Relaxed surfaces of Pd15InBi4 (P4/mmm)

Miller indices refer to the conventional cell with roughly a = 4.1 Å, c = 20.5 Å. A slab's termination, or an adsorbate's site, needn't be the most stable one. Unless it was free, the lattice is the bulk crystal's, which may come from another functional.

A (115) slab (20 Bi, 5 In and 75 Pd atoms), relaxed in r2SCAN:
100
Lattice="5.7842 0 0 2.8921 24.9207 0 0 0 24.0229" pbc="T T F"
Bi 5.784 1.503 7.188
Bi 2.892 6.587 7.18
Bi 5.784 11.641 7.185
Pd 1.459 4.062 7.35
Pd 4.325 4.062 7.35
Pd 5.784 6.605 7.349
Pd 2.892 11.621 7.347
Bi 2.892 16.684 7.269
In 5.784 21.501 7.313
Pd 2.892 1.604 7.38
Pd 1.426 9.087 7.351
Pd 4.358 9.087 7.351
Pd 4.317 14.102 7.381
Pd 7.252 14.102 7.381
Pd 5.784 16.614 7.358
Pd 4.343 23.936 7.366
Pd 7.226 23.936 7.366
Pd 4.362 19.113 7.451
Pd 7.206 19.113 7.451
Pd 2.892 21.522 7.46
Pd 2.892 4.946 9.646
Bi 5.784 4.902 9.58
Pd 1.463 7.407 9.645
Pd 4.322 7.407 9.645
Bi 2.892 9.94 9.584
Pd 5.784 9.927 9.646
Bi 5.784 14.986 9.629
Bi 5.784 24.775 9.596
Pd 1.435 2.416 9.658
Pd 4.349 2.416 9.658
Pd 4.362 12.401 9.652
Pd 7.207 12.401 9.652
Pd 2.892 14.906 9.665
Pd 4.322 17.413 9.698
Pd 7.247 17.413 9.698
In 2.892 19.854 9.698
Pd 5.784 19.862 9.713
Pd 4.346 22.311 9.678
Pd 7.223 22.311 9.678
Pd 2.892 24.892 9.651
Pd 1.442 0.753 12.011
Pd 4.343 0.753 12.011
Bi 2.892 3.236 12.012
Pd 5.784 3.257 12.023
Pd 1.446 5.748 12.011
Pd 4.338 5.748 12.011
Pd 2.892 8.239 12
Bi 5.784 8.26 12.011
Pd 1.451 10.742 12.012
Pd 4.334 10.742 12.012
Pd 5.784 13.23 11.989
Bi 2.892 13.301 12.035
Pd 4.345 15.766 12.036
Pd 7.223 15.766 12.036
Pd 2.892 18.208 12.011
In 5.784 18.208 12.011
Pd 4.345 20.65 11.987
Pd 7.223 20.65 11.987
Bi 2.892 23.115 11.988
Pd 5.784 23.186 12.034
Pd 4.346 14.105 14.345
Pd 7.223 14.105 14.345
In 2.892 16.562 14.324
Pd 5.784 16.554 14.31
Pd 4.322 19.003 14.325
Pd 7.247 19.003 14.325
Pd 2.892 1.568 14.377
Bi 5.784 1.556 14.439
Pd 1.43 4.088 14.378
Pd 4.355 4.088 14.378
Pd 5.784 6.549 14.376
Bi 2.892 6.593 14.443
Pd 1.457 9.08 14.365
Pd 4.328 9.08 14.365
Pd 2.892 11.524 14.372
Bi 5.784 11.641 14.427
Bi 5.784 21.431 14.394
Pd 2.892 21.51 14.358
Pd 4.362 24.015 14.371
Pd 7.207 24.015 14.371
Pd 5.784 9.892 16.643
Pd 2.892 14.894 16.563
Pd 4.362 17.303 16.572
Pd 7.206 17.303 16.572
Pd 4.317 22.314 16.642
Pd 7.252 22.314 16.642
Pd 1.466 2.409 16.672
Pd 4.318 2.409 16.672
Pd 2.892 4.891 16.674
Pd 1.433 7.433 16.673
Pd 4.351 7.433 16.673
Pd 4.343 12.48 16.657
Pd 7.226 12.48 16.657
In 5.784 14.915 16.71
Pd 5.784 19.802 16.665
Pd 2.892 24.795 16.676
Bi 5.784 4.909 16.843
Bi 2.892 9.993 16.835
Bi 2.892 19.732 16.753
Bi 5.784 24.775 16.838

A (001) slab (4 Bi, 1 In and 15 Pd atoms), relaxed in r2SCAN with the first 9 atoms held:
20
Lattice="4.0901 0 0 0 4.0901 0 0 0 32.7126" pbc="T T F"
Pd 0 0 13.331
Bi 2.045 2.045 13.441
Pd 2.045 0 15.43
Pd 0 2.045 15.43
Pd 0 0 17.378
In 2.045 2.045 17.378
Pd 2.045 0 19.326
Pd 0 2.045 19.326
Bi 2.045 2.045 21.316
Pd 2.045 0 7.355
Pd 0 2.045 7.355
Bi 2.045 2.045 9.211
Pd 0 0 9.368
Pd 2.045 0 11.344
Pd 0 2.045 11.344
Pd 0 0 21.362
Pd 2.045 0 23.389
Pd 0 2.045 23.389
Pd 0 0 25.285
Bi 2.045 2.045 25.557

A (113) slab (16 Bi, 4 In and 60 Pd atoms), relaxed in r2SCAN:
80
Lattice="5.7842 0 0 2.8921 22.0729 0 0 0 24.6611" pbc="T T F"
Bi 5.784 2.273 7.312
Pd 2.892 2.391 7.426
Pd 4.376 13.473 7.454
Pd 7.192 13.473 7.454
Bi 2.892 11.133 7.724
Pd 5.784 11.102 7.921
Pd 4.349 22.06 7.933
Pd 7.219 22.06 7.933
Pd 1.481 8.728 8.433
Pd 4.303 8.728 8.433
In 5.784 19.727 8.365
Pd 2.892 19.779 8.523
Bi 5.784 6.362 8.766
Pd 2.892 6.327 8.944
Pd 4.373 17.465 8.989
Pd 7.196 17.465 8.989
Bi 2.892 15.135 9.113
Pd 1.418 3.875 9.274
Pd 4.366 3.875 9.274
Pd 5.784 14.981 9.34
Bi 2.892 1.373 9.973
Pd 5.784 1.452 9.984
Pd 4.32 12.487 9.988
Pd 7.248 12.487 9.988
Pd 2.892 10.077 10.468
Bi 5.784 10.073 10.467
Pd 4.349 21.041 10.534
Pd 7.22 21.041 10.534
Pd 1.432 7.651 11.049
Pd 4.352 7.651 11.049
In 2.892 18.662 11.064
Pd 5.784 18.666 11.063
Bi 2.892 5.147 11.443
Pd 5.784 5.198 11.381
Pd 4.317 16.256 11.515
Pd 7.251 16.256 11.515
Pd 1.441 2.768 12.04
Pd 4.343 2.768 12.04
Pd 2.892 13.817 11.975
Bi 5.784 13.916 11.986
Pd 4.343 11.348 12.621
Pd 7.225 11.348 12.621
Bi 5.784 0.199 12.676
Pd 2.892 0.298 12.687
Pd 4.359 19.933 13.146
Pd 7.21 19.933 13.146
Bi 2.892 8.968 13.218
Pd 5.784 8.917 13.28
Pd 1.432 6.464 13.612
Pd 4.352 6.464 13.612
Pd 2.892 17.523 13.598
In 5.784 17.526 13.597
Pd 4.328 15.148 14.127
Pd 7.241 15.148 14.127
Pd 2.892 4.038 14.193
Bi 5.784 4.043 14.194
Pd 1.464 1.628 14.673
Pd 4.32 1.628 14.673
Bi 2.892 12.742 14.688
Pd 5.784 12.663 14.677
Pd 2.892 21.207 15.321
Pd 1.418 10.24 15.387
Pd 4.366 10.24 15.387
Bi 5.784 21.053 15.548
Pd 2.892 7.789 15.717
Pd 4.304 18.724 15.673
Pd 7.265 18.724 15.673
Bi 5.784 7.753 15.895
Pd 5.784 16.409 16.138
Pd 1.481 5.388 16.228
Pd 4.303 5.388 16.228
In 2.892 16.461 16.296
Pd 5.784 3.014 16.74
Pd 4.327 14.128 16.728
Pd 7.241 14.128 16.728
Bi 2.892 2.982 16.938
Pd 1.408 0.643 17.207
Pd 4.376 0.643 17.207
Pd 2.892 11.724 17.235
Bi 5.784 11.842 17.349

A (112) slab (16 Bi, 4 In and 60 Pd atoms), relaxed in r2SCAN with the first 32 atoms held:
80
Lattice="5.7842 0 0 0 21.1044 0 0 0 25.304" pbc="T T F"
Pd 1.446 20.996 10.545
Pd 4.338 20.996 10.545
Pd 0 6.209 10.842
Bi 2.892 6.189 10.836
Pd 1.446 12.509 11.134
Pd 4.338 12.509 11.134
In 0 18.726 11.402
Pd 2.892 18.726 11.402
Pd 1.446 3.839 11.67
Pd 4.338 3.839 11.67
Pd 0 10.14 11.962
Bi 2.892 10.159 11.968
Pd 1.446 16.456 12.259
Pd 4.338 16.456 12.259
Bi 0 1.409 12.481
Pd 2.892 1.514 12.511
Pd 1.446 7.778 12.793
Pd 4.338 7.778 12.793
Pd 0 14.042 13.074
Bi 2.892 14.147 13.104
Pd 1.446 20.204 13.327
Pd 4.338 20.204 13.327
Bi 0 5.396 13.618
Pd 2.892 5.416 13.623
Pd 1.446 11.717 13.915
Pd 4.338 11.717 13.915
Pd 0 17.934 14.183
In 2.892 17.934 14.183
Pd 1.446 3.046 14.452
Pd 4.338 3.046 14.452
Pd 2.892 9.347 14.743
Bi 0 9.367 14.749
Pd 1.489 9.205 7.419
Pd 4.295 9.205 7.419
Bi 2.892 15.592 7.595
Pd 0 15.552 7.661
Pd 1.404 0.576 7.944
Pd 4.38 0.576 7.944
Bi 0 6.921 7.973
Pd 2.892 6.93 8.201
Pd 1.482 13.277 8.425
Pd 4.302 13.277 8.425
In 2.892 19.471 8.625
Pd 0 19.433 8.731
Bi 0 10.974 8.907
Pd 1.412 4.629 8.96
Pd 4.372 4.629 8.96
Pd 2.892 10.928 9.182
Pd 1.475 17.223 9.442
Pd 4.309 17.223 9.442
Bi 2.892 2.288 9.524
Pd 0 2.31 9.707
Pd 1.421 8.574 10.073
Pd 4.364 8.574 10.073
Bi 0 14.896 10.303
Pd 2.892 14.851 10.328
Pd 1.433 15.63 14.968
Pd 4.351 15.63 14.968
Pd 0 0.715 15.264
Bi 2.892 0.652 15.28
Pd 1.475 6.959 15.622
Pd 4.309 6.959 15.622
Pd 2.892 13.232 15.899
Bi 0 13.305 16.047
Pd 1.418 19.444 16.148
Pd 4.366 19.444 16.148
Pd 0 4.617 16.348
Bi 2.892 4.6 16.475
Pd 1.462 10.942 16.641
Pd 4.322 10.942 16.641
Pd 2.892 17.213 16.803
In 0 17.188 16.925
Pd 1.417 2.3 17.16
Pd 4.367 2.3 17.16
Pd 0 8.622 17.36
Bi 2.892 8.68 17.477
Pd 1.49 14.997 17.613
Pd 4.295 14.997 17.613
Pd 2.892 0.019 17.926
Bi 0 21.092 17.989
